Relaxed structures: Cu9Al4 with Ag on 4 of 36 Cu sites

The cell and atoms relaxed within their starting symmetry. The learned potential PET-MAD chose the sites of any additives.

The crystal (Ag4Al16Cu32), relaxed in r2SCAN:
{"group": "Cm", "cell": {"a": 12.381, "b": 12.329, "c": 8.73, "beta": 90.82}, "sites": [["Ag", "2a", 0.0048, 0.5, 0.1341], ["Ag", "2a", 0.3086, 0, 0.9548], ["Ag", "4b", 0.1783, 0.1363, 0.6916], ["Al", "2a", 0.1003, 0, 0.8999], ["Al", "2a", 0.2045, 0, 0.4515], ["Al", "2a", 0.3161, 0.5, 0.4756], ["Al", "2a", 0.372, 0.5, 0.8823], ["Al", "4b", 0.1312, 0.3302, 0.8166], ["Al", "4b", 0.1732, 0.3523, 0.1868], ["Al", "4b", 0.3213, 0.1434, 0.1974], ["Al", "4b", 0.3824, 0.1719, 0.7927], ["Al", "4b", 0.4926, 0.3827, 0.1275], ["Al", "4b", 0.4942, 0.3096, 0.5396], ["Cu", "2a", 0.0019, 0, 0.3647], ["Cu", "2a", 0.0067, 0.5, 0.8371], ["Cu", "2a", 0.1198, 0.5, 0.3862], ["Cu", "2a", 0.1639, 0, 0.1732], ["Cu", "2a", 0.179, 0.5, 0.6752], ["Cu", "2a", 0.1861, 0.5, 0.9689], ["Cu", "2a", 0.3226, 0.5, 0.1767], ["Cu", "2a", 0.3447, 0, 0.6548], ["Cu", "2a", 0.4029, 0, 0.3864], ["Cu", "2a", 0.4909, 0.5, 0.6507], ["Cu", "4b", 0.001, 0.3212, 0.3236], ["Cu", "4b", 0.0121, 0.3955, 0.5896], ["Cu", "4b", 0.1362, 0.1695, 0.324], ["Cu", "4b", 0.1679, 0.1799, 0.0114], ["Cu", "4b", 0.1836, 0.3227, 0.4918], ["Cu", "4b", 0.3185, 0.3176, 0.9959], ["Cu", "4b", 0.3209, 0.3529, 0.691], ["Cu", "4b", 0.3292, 0.1772, 0.4938], ["Cu", "4b", 0.3576, 0.3296, 0.3193], ["Cu", "4b", 0.4928, 0.1934, 0.035], ["Cu", "4b", 0.4948, 0.3348, 0.8364]]}
